Relaxed structures: Pbcn Mo2C(010) on P42/mnm TaO2(100)

3 cells of Mo2C(010) on 5 of TaO2(100), with [001] along [010]; the film is strained by +0.7% and −5.0% in the plane and +2.2% along its normal. The learned potential PET-MAD placed the film on the substrate, for up to three pairs of terminations. DFT then relaxed up to 6 Å on each side of the interface, with the rest of the substrate held and the rest of the film rigid, and the same atoms of each slab alone.

The strained slab of Pbcn Mo2C(010) alone (24 C and 48 Mo atoms), relaxed in r2SCAN+rVV10:
72
Lattice="0 4.948 0 -14.267 0 0 0 0 24" pbc="T T F"
C -13.336 0.996 6.524
C -8.581 0.995 6.524
C -3.824 0.996 6.524
Mo -9.55 2.673 6.725
Mo -4.794 2.673 6.725
Mo -0.038 2.673 6.725
Mo -12.354 4.273 6.727
Mo -7.598 4.273 6.727
Mo -2.843 4.273 6.727
C -10.952 3.472 8.065
C -6.196 3.472 8.065
C -1.441 3.472 8.065
Mo -9.719 0.175 8.243
Mo -4.964 0.175 8.243
Mo -0.208 0.175 8.243
Mo -12.187 1.823 8.239
Mo -7.431 1.823 8.239
Mo -2.675 1.823 8.24
Mo -9.721 2.647 9.643
Mo -4.966 2.647 9.643
Mo -0.21 2.647 9.643
Mo -12.186 4.298 9.644
Mo -7.431 4.298 9.644
Mo -2.675 4.298 9.644
C -10.955 0.999 9.721
C -6.199 0.999 9.721
C -1.443 0.999 9.721
Mo -9.79 0.171 11.243
Mo -5.034 0.171 11.243
Mo -0.278 0.171 11.243
Mo -12.118 1.825 11.243
Mo -7.362 1.825 11.243
Mo -2.607 1.825 11.243
C -13.332 3.472 11.229
C -8.576 3.472 11.229
C -3.82 3.472 11.229
C -13.332 0.998 12.766
C -8.576 0.998 12.766
C -3.82 0.998 12.766
Mo -9.789 2.655 12.752
Mo -5.033 2.655 12.752
Mo -0.278 2.655 12.752
Mo -12.118 4.29 12.752
Mo -7.363 4.29 12.752
Mo -2.607 4.29 12.752
Mo -9.748 0.172 14.32
Mo -4.993 0.172 14.32
Mo -0.237 0.172 14.32
Mo -12.16 1.823 14.323
Mo -7.404 1.823 14.323
Mo -2.649 1.823 14.323
C -10.956 3.472 14.3
C -6.2 3.472 14.3
C -1.444 3.472 14.3
Mo -9.723 2.653 15.803
Mo -4.967 2.653 15.803
Mo -0.211 2.653 15.803
Mo -12.179 4.285 15.812
Mo -7.423 4.285 15.812
Mo -2.667 4.285 15.812
C -10.952 0.997 15.866
C -6.196 0.997 15.866
C -1.44 0.997 15.866
Mo -9.594 0.181 17.224
Mo -4.838 0.181 17.224
Mo -0.083 0.181 17.224
Mo -12.316 1.809 17.223
Mo -7.561 1.809 17.223
Mo -2.805 1.809 17.223
C -13.338 3.468 17.447
C -8.582 3.468 17.447
C -3.826 3.468 17.447

The interface (24 C, 48 Mo, 50 O and 25 Ta atoms), relaxed in r2SCAN+rVV10:
147
Lattice="0 4.948 0 -14.267 0 0 0 0 38.4" pbc="T T F"
O -12.837 0.385 7.196
O -9.983 0.385 7.196
O -7.13 0.385 7.196
O -4.277 0.385 7.196
O -1.423 0.385 7.196
Ta -14.262 4.895 8.432
Ta -11.409 4.895 8.432
Ta -8.555 4.895 8.432
Ta -5.702 4.895 8.432
Ta -2.848 4.895 8.432
O -12.838 3.616 9.125
O -9.984 3.616 9.125
O -7.131 3.616 9.125
O -4.277 3.616 9.125
O -1.424 3.616 9.125
O -11.418 1.283 9.783
O -8.565 1.283 9.783
O -5.711 1.283 9.783
O -2.858 1.283 9.783
O -0.004 1.283 9.783
Ta -12.841 2.454 10.809
Ta -9.988 2.454 10.809
Ta -7.134 2.454 10.809
Ta -4.281 2.454 10.809
Ta -1.427 2.454 10.809
O -11.418 3.616 11.778
O -8.564 3.616 11.778
O -5.711 3.616 11.778
O -2.858 3.616 11.778
O -0.004 3.616 11.778
O -12.843 1.103 12.229
O -9.989 1.103 12.229
O -7.136 1.103 12.229
O -4.283 1.103 12.229
O -1.429 1.103 12.229
Ta -11.414 0 13.275
Ta -8.56 0 13.275
Ta -5.707 0 13.275
Ta -2.853 0 13.275
Ta 0 0 13.275
O -12.865 3.796 14.194
O -4.289 3.827 14.222
O -1.418 3.818 14.24
O -9.963 3.839 14.277
O -7.144 3.855 14.27
O -5.728 1.381 14.614
O -0.041 1.418 14.745
O -11.351 1.408 14.756
O -8.559 1.404 14.764
O -2.879 1.417 14.75
Ta -12.79 2.441 15.668
Ta -7.009 2.503 15.793
Ta -4.452 2.49 15.758
Ta -1.567 2.506 15.797
Ta -9.806 2.501 15.877
O -11.392 3.451 16.401
O -0.012 3.465 16.533
O -2.86 3.601 16.505
O -5.675 3.887 16.566
O -8.544 3.673 16.748
O -12.864 1.094 17.097
O -7.371 1.236 17.335
O -1.429 1.153 17.317
O -3.965 1.322 17.326
O -10.076 1.241 17.416
Ta -5.635 0.423 17.759
Ta -14.256 4.942 18.162
Ta -8.626 0.066 18.46
O -12.694 3.772 18.572
Ta -11.655 0.527 18.681
O -10.292 3.99 18.734
Ta -2.803 0.488 18.774
O -4.204 4.02 18.776
O -1.546 3.786 18.941
O -6.87 4.056 18.888
C -13.419 1.177 19.961
C -8.71 1.337 20.252
C -4.037 1.423 20.282
Mo -12.303 2.918 20.441
Mo -5.342 4.795 20.433
Mo -7.55 2.914 20.506
Mo -2.773 2.977 20.469
Mo -0.605 4.732 20.643
Mo -9.953 4.674 20.673
Mo -12.315 0.541 21.801
C -4.011 3.852 21.846
Mo -7.503 0.508 21.924
Mo -2.822 0.586 21.882
Mo -9.998 2.131 21.873
Mo -0.425 2.144 21.865
Mo -5.198 2.189 21.885
C -13.468 3.796 21.866
C -8.687 3.754 21.956
C -11.145 1.311 23.427
C -1.595 1.349 23.429
Mo -12.335 2.979 23.449
Mo -2.806 3.02 23.419
C -6.348 1.332 23.46
Mo -7.576 2.959 23.511
Mo -9.881 4.645 23.53
Mo -5.144 4.631 23.466
Mo -0.352 4.651 23.504
Mo -2.829 0.526 24.941
Mo -12.357 0.516 24.957
Mo -7.572 0.506 24.987
Mo -9.907 2.149 24.962
Mo -5.124 2.159 24.956
Mo -0.386 2.175 24.954
C -11.133 3.805 24.964
C -6.348 3.802 24.974
C -1.61 3.822 24.959
C -13.496 1.341 26.524
C -8.74 1.341 26.524
C -3.985 1.341 26.524
Mo -12.281 3 26.518
Mo -7.525 3 26.518
Mo -2.77 3 26.518
Mo -9.952 4.627 26.518
Mo -5.197 4.627 26.518
Mo -0.441 4.627 26.518
Mo -12.279 0.53 28.031
Mo -7.523 0.53 28.031
Mo -2.767 0.53 28.031
Mo -9.956 2.147 28.029
Mo -5.2 2.147 28.029
Mo -0.444 2.147 28.029
C -13.495 3.813 28.026
C -8.74 3.813 28.026
C -3.984 3.813 28.026
C -11.118 1.337 29.642
C -6.362 1.337 29.642
C -1.607 1.337 29.642
Mo -12.377 2.985 29.621
Mo -7.621 2.985 29.621
Mo -2.865 2.985 29.621
Mo -9.861 4.639 29.617
Mo -5.105 4.639 29.617
Mo -0.35 4.639 29.617
Mo -12.389 0.356 30.883
Mo -7.633 0.356 30.883
Mo -2.877 0.356 30.883
Mo -9.851 2.317 30.887
Mo -5.095 2.317 30.887
Mo -0.339 2.317 30.887
C -11.114 3.814 31.259
C -6.358 3.814 31.259
C -1.602 3.814 31.259

The strained slab of Pbcn Mo2C(010) alone (24 C and 48 Mo atoms), relaxed in r2SCAN+rVV10:
72
Lattice="0 4.948 0 -14.267 0 0 0 0 25.6" pbc="T T F"
C -13.515 1.083 7.334
C -8.759 1.083 7.334
C -4.004 1.083 7.334
Mo -12.241 2.582 7.672
Mo -7.486 2.582 7.672
Mo -2.73 2.582 7.672
Mo -10.033 4.531 7.672
Mo -5.278 4.53 7.672
Mo -0.522 4.531 7.672
Mo -12.247 0.244 8.912
Mo -7.491 0.244 8.912
Mo -2.736 0.244 8.912
Mo -10.026 1.922 8.912
Mo -5.271 1.922 8.912
Mo -0.515 1.922 8.912
C -13.514 3.557 8.921
C -8.759 3.557 8.921
C -4.003 3.557 8.921
C -11.137 1.083 10.498
C -6.381 1.083 10.498
C -1.626 1.083 10.498
Mo -12.384 2.738 10.543
Mo -7.628 2.738 10.543
Mo -2.872 2.738 10.543
Mo -9.89 4.375 10.542
Mo -5.134 4.375 10.542
Mo -0.379 4.375 10.542
Mo -12.347 0.272 12.042
Mo -7.591 0.272 12.042
Mo -2.836 0.272 12.042
Mo -9.927 1.894 12.041
Mo -5.171 1.894 12.041
Mo -0.415 1.894 12.041
C -11.136 3.557 12.012
C -6.381 3.557 12.012
C -1.625 3.557 12.012
C -13.515 1.083 13.585
C -8.76 1.083 13.585
C -4.004 1.083 13.585
Mo -12.3 2.743 13.579
Mo -7.545 2.743 13.579
Mo -2.789 2.743 13.579
Mo -9.972 4.37 13.579
Mo -5.216 4.37 13.579
Mo -0.46 4.37 13.579
Mo -12.298 0.273 15.091
Mo -7.542 0.273 15.091
Mo -2.787 0.273 15.091
Mo -9.975 1.89 15.09
Mo -5.22 1.89 15.09
Mo -0.464 1.89 15.09
C -13.515 3.556 15.087
C -8.759 3.556 15.087
C -4.003 3.556 15.087
C -11.137 1.08 16.703
C -6.382 1.08 16.703
C -1.626 1.08 16.703
Mo -12.396 2.728 16.682
Mo -7.641 2.728 16.682
Mo -2.885 2.728 16.682
Mo -9.881 4.382 16.678
Mo -5.125 4.382 16.678
Mo -0.369 4.382 16.678
Mo -12.408 0.099 17.944
Mo -7.653 0.099 17.944
Mo -2.897 0.099 17.944
Mo -9.87 2.06 17.947
Mo -5.115 2.06 17.947
Mo -0.359 2.06 17.947
C -11.133 3.557 18.32
C -6.377 3.557 18.32
C -1.622 3.557 18.32
